Relaxed surfaces of KBa3Ta4O12 (Im-3m)

Miller indices refer to the conventional cell with roughly a = 8.1 Å. A slab's termination, or an adsorbate's site, needn't be the most stable one. Unless it was free, the lattice is the bulk crystal's, which may come from another functional.

A (100) slab (9 Ba, 3 K, 36 O and 12 Ta atoms), relaxed in r2SCAN with the first 20 atoms held:
60
Lattice="8.1367 0 0 0 8.1367 0 0 0 25.9831" pbc="T T F"
O 2.046 0 11.993
O 6.09 0 11.993
O 0 2.046 11.993
Ta 2.034 2.034 11.981
O 4.068 2.022 11.968
Ta 6.103 2.034 11.981
O 2.022 4.068 11.968
O 6.115 4.068 11.968
O 0 6.09 11.993
Ta 2.034 6.103 11.981
O 4.068 6.115 11.968
Ta 6.103 6.103 11.981
Ba 0 0 14.015
Ba 4.068 0 14.015
O 2.022 2.022 14.015
O 6.115 2.022 14.015
Ba 0 4.068 14.015
K 4.068 4.068 14.015
O 2.022 6.115 14.015
O 6.115 6.115 14.015
O 2.043 0 7.896
O 6.093 0 7.896
O 0 2.043 7.896
O 4.068 2.033 7.925
O 2.033 4.068 7.925
O 6.104 4.068 7.925
O 0 6.093 7.896
O 4.068 6.104 7.925
Ta 2.018 2.018 8.013
Ta 6.119 2.018 8.013
Ta 2.018 6.119 8.013
Ta 6.119 6.119 8.013
K 0 0 9.916
Ba 4.068 0 9.888
O 2.034 2.034 9.929
O 6.102 2.034 9.929
Ba 0 4.068 9.888
Ba 4.068 4.068 9.895
O 2.034 6.102 9.929
O 6.102 6.102 9.929
O 4.068 2.018 16.042
O 2.018 4.068 16.042
O 6.119 4.068 16.042
O 4.068 6.119 16.042
O 2.057 0 16.05
O 6.079 0 16.05
Ta 2.036 2.036 16.076
Ta 6.101 2.036 16.076
O 0 2.057 16.05
O 0 6.079 16.05
Ta 2.036 6.101 16.076
Ta 6.101 6.101 16.076
O 2.095 2.095 17.999
O 6.041 2.095 17.999
Ba 4.068 4.068 18.05
O 2.095 6.041 17.999
O 6.041 6.041 17.999
K 0 0 18.141
Ba 4.068 0 18.085
Ba 0 4.068 18.085

A (310) slab (12 Ba, 4 K, 48 O and 16 Ta atoms), relaxed in r2SCAN with the first 30 atoms held:
80
Lattice="8.1367 0 0 -4.0684 12.8653 0 0 0 25.4606" pbc="T T F"
O 2.046 3.205 11.12
O 6.09 3.205 11.12
O -2.022 9.645 11.136
O 2.022 9.645 11.136
K 0 5.146 11.767
Ba 4.068 5.146 11.767
Ta -2.034 11.579 11.767
O 0 11.571 11.752
Ta 2.034 11.579 11.767
O 4.068 11.586 11.783
O 2.022 0.647 12.399
O 6.115 0.647 12.399
O -2.046 7.088 12.414
O 2.046 7.088 12.414
O 4.068 2.589 13.046
O 0 2.558 13.062
Ta 2.034 2.573 13.054
Ta 6.103 2.573 13.054
Ba 0 9.006 13.054
Ba 4.068 9.006 13.054
O 2.046 4.499 13.709
O 6.09 4.499 13.709
O -2.046 10.924 13.693
O 2.046 10.924 13.693
Ba 0 0 14.34
K 4.068 0 14.34
Ta -2.034 6.433 14.34
Ta 2.034 6.433 14.34
O 4.068 6.425 14.325
O 0 6.44 14.356
O 2.063 2.424 7.468
O 6.074 2.424 7.468
Ba 4.068 6.266 8.023
O 4.068 0.329 8.129
O 0 0.412 8.119
Ba 0 6.229 8.06
Ta 2.025 0.661 8.155
Ta 6.111 0.661 8.155
O -1.929 8.328 8.616
O 1.929 8.328 8.616
Ta 2.032 3.549 9.048
Ta 6.105 3.549 9.048
O 0 3.705 9.093
O 4.068 3.735 9.126
Ba 0 10.34 9.096
K 4.068 10.359 9.066
O 2.067 5.788 9.836
O 6.07 5.788 9.836
O -2.022 12.266 9.821
O 2.022 12.266 9.821
Ta -2.026 7.692 10.403
Ta 2.026 7.692 10.403
O 4.068 7.679 10.44
O 0 7.684 10.495
Ba 0 1.325 10.663
Ba 4.068 1.303 10.681
O -2.013 8.362 14.851
O 2.013 8.362 14.851
O 2.038 1.907 14.965
O 6.099 1.907 14.965
O 4.068 10.239 15.544
O 0 10.177 15.568
Ta -2.039 10.27 15.799
Ta 2.039 10.27 15.799
Ba 0 3.963 16.044
Ba 4.068 4.055 16.168
O 1.997 5.872 16.167
O 6.139 5.872 16.167
O -2.058 12.135 16.311
O 2.058 12.135 16.311
Ta 2.06 1.26 16.748
Ta 6.077 1.26 16.748
O 0 1.172 16.754
O 4.068 1.172 16.796
Ba 0 7.785 17.003
K 4.068 7.794 17.073
O -1.993 9.39 17.382
O 1.993 9.39 17.382
O 2.025 2.887 17.583
O 6.111 2.887 17.583

A (211) slab (12 Ba, 4 K, 48 O and 16 Ta atoms), relaxed in r2SCAN:
80
Lattice="7.0466 0 0 0 11.507 0 0 0 29.0872" pbc="T T F"
K 4.529 10.234 7.747
Ba 6.67 3.114 7.752
O 1.535 1.416 7.88
O 6.83 5.615 8.076
Ta 3.068 2.499 8.468
O 2.153 4.135 8.677
O 2.204 10.345 8.716
O 2.304 6.957 8.779
Ta 1.02 5.852 9.445
Ba 4.578 5.959 9.43
Ta 1.428 0.267 9.492
O 4.597 2.872 9.579
O 4.8 8.592 9.643
O 7.042 1.56 10.343
O 6.953 4.291 10.441
O 0.022 7.211 10.453
O 0.057 10.141 10.514
Ba 2.399 8.732 10.832
Ta 5.928 8.781 11.088
O 2.349 5.699 11.24
O 2.314 0.095 11.319
Ta 5.862 2.889 11.253
Ba 2.271 2.989 11.45
O 4.671 7.206 12.045
O 4.695 1.494 12.118
O 4.655 4.323 12.067
O 4.714 10.084 12.09
Ta 3.517 5.82 12.837
Ba 0.002 0.031 12.851
Ta 3.52 0.028 12.884
O 7.013 2.87 12.921
K 7.027 5.809 12.851
O 0.008 8.671 12.896
O 2.355 1.464 13.746
O 2.369 7.238 13.69
O 2.367 10.082 13.681
O 2.352 4.361 13.782
O 4.721 0.031 14.536
Ta 1.189 8.659 14.455
Ba 4.712 8.665 14.483
Ta 1.16 2.906 14.632
Ba 4.683 2.911 14.604
O 4.675 5.785 14.551
O 7.04 7.218 15.341
O 7.044 10.115 15.306
O 7.026 1.485 15.397
O 7.029 4.329 15.406
K 2.369 0.055 16.236
O 2.341 2.918 16.191
Ba 2.347 5.784 16.236
Ta 5.876 5.781 16.203
O 2.382 8.624 16.167
Ta 5.879 0.066 16.25
O 4.725 1.452 17.042
O 4.682 4.331 16.998
O 4.7 7.248 16.969
O 4.741 10.076 17.02
Ba 0.078 8.742 17.637
O 0.035 5.849 17.768
Ta 3.534 8.642 17.834
O -0.001 11.453 17.847
Ta 3.468 3.028 17.999
Ba 6.997 2.979 18.256
O 2.327 1.457 18.634
O 2.292 4.388 18.573
O 2.442 10.045 18.646
O 2.354 7.314 18.744
O 4.596 2.839 19.444
O 4.798 8.626 19.508
Ta 1.329 0.098 19.642
Ta 0.921 6.021 19.595
Ba 4.817 0.206 19.657
O 0.045 1.203 20.308
O 0.144 4.592 20.371
O 0.195 9.889 20.41
Ta 6.328 8.252 20.619
O 2.566 11.369 21.011
O 0.814 7.17 21.207
K 4.867 4.481 21.34
Ba 2.725 8.868 21.335

A (411) slab (18 Ba, 6 K, 72 O and 24 Ta atoms), relaxed in r2SCAN with the first 44 atoms held:
120
Lattice="11.507 0 0 -5.7535 12.2051 0 0 0 27.3301" pbc="T T F"
O -1.447 10.183 11.736
O 1.447 10.183 11.736
O -4.306 10.175 11.759
O 4.306 10.175 11.759
O 0 5.408 12.218
Ba 2.877 5.424 12.224
O 5.754 5.441 12.23
Ba 8.63 5.424 12.224
Ta 0 11.527 12.224
Ta 5.754 11.527 12.224
O 1.447 0.674 12.689
O 4.306 0.666 12.712
O 7.201 0.666 12.712
O 10.06 0.674 12.689
Ta 2.877 2.034 13.183
Ta 8.63 2.034 13.183
O -2.894 8.137 13.183
K 0 8.137 13.183
O 2.894 8.137 13.183
Ba 5.754 8.137 13.183
O -1.447 3.403 13.654
O 1.447 3.403 13.654
O 4.306 3.394 13.677
O 7.201 3.394 13.677
Ta 0 4.746 14.142
Ta 5.754 4.746 14.142
Ba -2.877 10.849 14.142
Ba 2.877 10.849 14.142
O 5.754 10.833 14.136
O 0 10.865 14.147
O -1.447 6.09 14.63
O 1.447 6.09 14.63
O 4.306 6.098 14.607
O 7.201 6.098 14.607
K 0 1.356 15.101
O 2.894 1.356 15.101
Ba 5.754 1.356 15.101
O 8.613 1.356 15.101
Ta -2.877 7.459 15.101
Ta 2.877 7.459 15.101
O -1.447 8.819 15.594
O 1.447 8.819 15.594
O 4.306 8.827 15.571
O 7.201 8.827 15.571
O -0.058 11.709 7.54
O 9.942 2.769 7.85
O 4.586 12.03 7.894
Ba 2.976 6.831 8.436
Ba -2.944 6.823 8.453
O 5.772 6.883 8.517
O 0.005 6.973 8.528
Ta 5.754 0.955 8.602
Ta -0.47 1.336 8.553
O 4.165 1.989 8.803
O 7.358 1.951 8.797
O 1.39 2.104 8.855
K 5.621 9.652 9.089
Ba -0.003 9.521 9.2
Ta 8.823 3.254 9.348
Ta 2.789 3.346 9.424
O -2.818 9.424 9.404
O 2.779 9.356 9.409
O -1.432 4.775 9.839
O 1.477 4.787 9.782
O 4.279 4.758 9.799
O 7.278 4.755 9.769
Ta 5.781 6.024 10.196
Ta -0.01 6.131 10.238
Ba -3.002 12.156 10.242
O 5.734 0.047 10.291
O 0.008 0.168 10.33
Ba 2.912 12.07 10.259
O -1.46 7.435 10.805
O 1.459 7.411 10.834
O 4.282 7.395 10.814
O 7.238 7.399 10.815
Ta -2.881 8.809 11.231
Ta 2.872 8.787 11.24
O 8.642 2.732 11.274
O 2.925 2.752 11.262
K 5.787 2.807 11.328
Ba -0.015 2.767 11.437
Ba 2.866 3.969 15.982
Ba 8.644 3.963 15.983
O -0.007 4.119 16.097
O 5.757 4.063 16.079
Ta 0 10.174 16.103
Ta 5.753 10.18 16.101
O -4.322 11.548 16.492
O -1.441 11.533 16.516
O 1.44 11.534 16.513
O 4.321 11.545 16.497
O -2.885 6.73 17.046
O 2.881 6.731 17.043
Ba 0.002 6.828 16.955
K 5.751 6.833 16.994
Ta 2.879 0.647 17.118
Ta 8.628 0.649 17.121
O 4.342 2.023 17.542
O 7.168 2.021 17.538
O 1.407 2.022 17.572
O 10.098 2.019 17.565
Ta 0.003 3.367 17.883
Ta 5.752 3.388 17.86
O 0 9.481 17.891
O 5.758 9.653 17.951
Ba -2.863 9.465 18.159
Ba 2.862 9.466 18.159
O 4.386 4.73 18.507
O 7.115 4.724 18.522
O -1.366 4.767 18.515
O 1.361 4.769 18.512
Ta 2.886 5.872 18.77
Ta 8.619 5.868 18.77
O -2.977 12.021 18.807
O 2.971 12.017 18.811
Ba 5.748 12.167 18.89
K 0.004 12.101 18.963
O -2.841 7.341 19.82
O 2.846 7.347 19.819

A (210) slab (18 Ba, 6 K, 72 O and 24 Ta atoms), relaxed in r2SCAN with the first 40 atoms held:
120
Lattice="8.1367 0 0 0 18.1942 0 0 0 25.8342" pbc="T T F"
O 4.068 0.926 11.55
O 0 10.001 11.539
O 2.022 14.544 11.55
O 6.115 14.544 11.55
O 0 0.893 11.561
Ta 2.034 0.91 11.555
Ta 6.103 0.91 11.555
O 2.046 5.469 11.561
O 6.09 5.469 11.561
Ta 2.034 10.007 11.555
O 4.068 10.012 11.572
Ta 6.103 10.007 11.555
O 2.046 2.724 12.476
O 6.09 2.724 12.476
Ba 0 7.278 12.465
Ba 4.068 7.278 12.465
O 2.046 11.832 12.454
O 6.09 11.832 12.454
Ba 0 16.375 12.465
K 4.068 16.375 12.465
O 2.022 0.011 13.38
O 6.115 0.011 13.38
Ta 2.034 4.549 13.375
O 4.068 4.543 13.358
Ta 6.103 4.549 13.375
O 0 4.554 13.391
O 2.046 9.086 13.369
O 6.09 9.086 13.369
Ta 2.034 13.646 13.375
O 4.068 13.629 13.38
Ta 6.103 13.646 13.375
O 0 13.662 13.369
Ba 0 1.819 14.284
Ba 4.068 1.819 14.284
O 2.022 6.373 14.273
O 6.115 6.373 14.273
K 0 10.917 14.284
Ba 4.068 10.917 14.284
O 2.022 15.46 14.295
O 6.115 15.46 14.295
K 4.068 8.902 6.894
O 2.087 7.715 8.048
O 6.05 7.715 8.048
O 4.068 11.929 8.079
O 2.037 16.688 8.109
O 6.1 16.688 8.109
O 4.068 2.841 8.242
O 0 11.908 8.16
Ta 2.07 12.029 8.22
Ta 6.067 12.029 8.22
Ba 0 0.035 8.341
Ba 4.068 0.038 8.311
O 0 2.866 8.297
Ta 2.014 3.009 8.356
Ta 6.122 3.009 8.356
Ba 0 9.141 8.41
O 2.057 4.908 8.55
O 6.08 4.908 8.55
O 1.999 13.868 8.691
O 6.137 13.868 8.691
Ta 2.065 6.631 9.488
Ta 6.072 6.631 9.488
O 2.044 1.551 9.617
O 6.093 1.551 9.617
Ta 2.046 15.639 9.615
Ta 6.091 15.639 9.615
O 0 6.615 9.687
O 2.025 10.849 9.711
O 6.112 10.849 9.711
O 4.068 6.477 9.798
O 0 15.581 9.799
O 4.068 15.561 9.76
Ba 4.068 3.884 10.742
Ba 0 12.867 10.722
Ba 4.068 12.893 10.718
K 0 3.928 10.768
O 2.011 8.195 10.769
O 6.126 8.195 10.769
O 2.022 17.287 10.766
O 6.114 17.287 10.766
O 2.068 3.552 15.122
O 6.069 3.552 15.122
O 2.069 12.657 15.118
O 6.068 12.657 15.118
O 0 8.175 15.183
Ta 2.028 8.168 15.236
O 4.068 8.189 15.223
Ta 6.108 8.168 15.236
O 0 17.259 15.185
Ta 2.037 17.26 15.238
O 4.068 17.287 15.199
Ta 6.1 17.26 15.238
O 2.062 0.862 16.044
O 6.075 0.862 16.044
O 2.055 9.962 16.047
O 6.082 9.962 16.047
Ba 4.068 14.613 16.439
Ba 0 5.547 16.536
Ba 0 14.679 16.567
K 4.068 5.557 16.663
O 0 2.624 16.916
O 4.068 2.63 16.969
Ta 2.021 2.845 16.995
Ta 6.116 2.845 16.995
O 1.956 7.435 16.997
O 6.181 7.435 16.997
O 0 11.737 16.988
O 4.068 11.725 16.955
Ta 2.019 11.919 16.991
Ta 6.118 11.919 16.991
O 2.083 16.463 16.963
O 6.053 16.463 16.963
Ba 4.068 0.079 17.855
O 1.957 4.363 17.942
O 6.179 4.363 17.942
Ba 4.068 9.128 17.86
Ba 0 9.162 17.862
O 2.044 13.503 17.871
O 6.092 13.503 17.871
K 0 18.187 17.928
